Relaxed point defects in BaCuSF (P4/nmm)

Each is one defect in a periodic cell, named by the atoms that it adds and removes. Nearby atoms may have rearranged, and its site needn't be the most stable one. Unless it was free, the lattice is the bulk crystal's, which may come from another functional.

Cu in place of one Ba atom (Ba15Cu17F16S16, charge -2, atomic moments summing to 0.7 μB), loosely relaxed in r2SCAN:
64
Lattice="-8.1843 -8.1843 0 8.1843 -8.1843 0 0 -8.1843 9.0708" pbc="T T T"
F -0.959 -15.342 0.032
F 1.027 -13.357 0.031
F -3.078 -13.3 0.019
F -1.018 -11.252 0.03
F 3.068 -11.252 0.029
F -5.119 -11.246 0.03
F 1.025 -9.253 0.024
F -3.055 -9.203 0.019
F 5.107 -9.203 0.018
F -7.158 -9.137 0.041
F -5.179 -7.16 0.037
F -1.062 -7.16 0.005
F 3.112 -7.16 0.005
F -3.055 -5.116 0.019
F 1.025 -5.068 0.027
F -1.015 -3.061 0.03
Cu 1.022 -15.327 1.446
Ba 1.024 -7.159 1.605
Ba 1.026 -11.368 1.673
Ba -3.069 -11.251 1.658
Ba 5.117 -11.252 1.658
Ba -3.209 -7.16 1.661
Ba 5.259 -7.16 1.662
Ba 1.025 -2.948 1.679
S -5.119 -13.327 3.201
S -1.02 -9.176 3.204
S 3.066 -9.177 3.203
S -1.017 -5.143 3.203
S -1.095 -17.508 3.363
S -1.097 -13.175 3.36
S 3.146 -13.174 3.361
S -5.04 -9.325 3.364
Cu 1.026 -16.551 3.554
Cu 1.025 -14.12 3.561
Cu -5.103 -15.344 4.532
Cu -7.158 -13.295 4.539
Cu 1.026 -9.211 4.544
Cu -1.031 -7.16 4.532
Cu -0.973 -19.535 4.596
Cu -0.984 -15.336 4.571
Cu 3.038 -15.335 4.562
Cu -3.171 -13.279 4.568
Cu 5.218 -13.287 4.568
Cu -5.164 -11.352 4.597
Cu -0.969 -11.152 4.592
Cu 3.019 -11.152 4.595
Cu -2.968 -9.225 4.571
Cu 5.017 -9.232 4.573
S 1.025 -7.16 5.809
S 1.025 -19.551 5.912
S -3.064 -15.346 5.85
S 1.025 -15.343 5.935
S 5.115 -15.346 5.858
S -3.066 -11.254 5.921
S 5.115 -11.256 5.921
S 1.025 -11.139 5.914
Ba -1.007 -17.411 7.411
Ba 3.059 -17.41 7.409
Ba -1.007 -13.279 7.413
Ba 3.059 -13.28 7.413
Ba -0.993 -21.516 7.504
Ba -5.141 -17.354 7.506
Ba -5.139 -13.332 7.505
Ba -0.992 -9.169 7.505
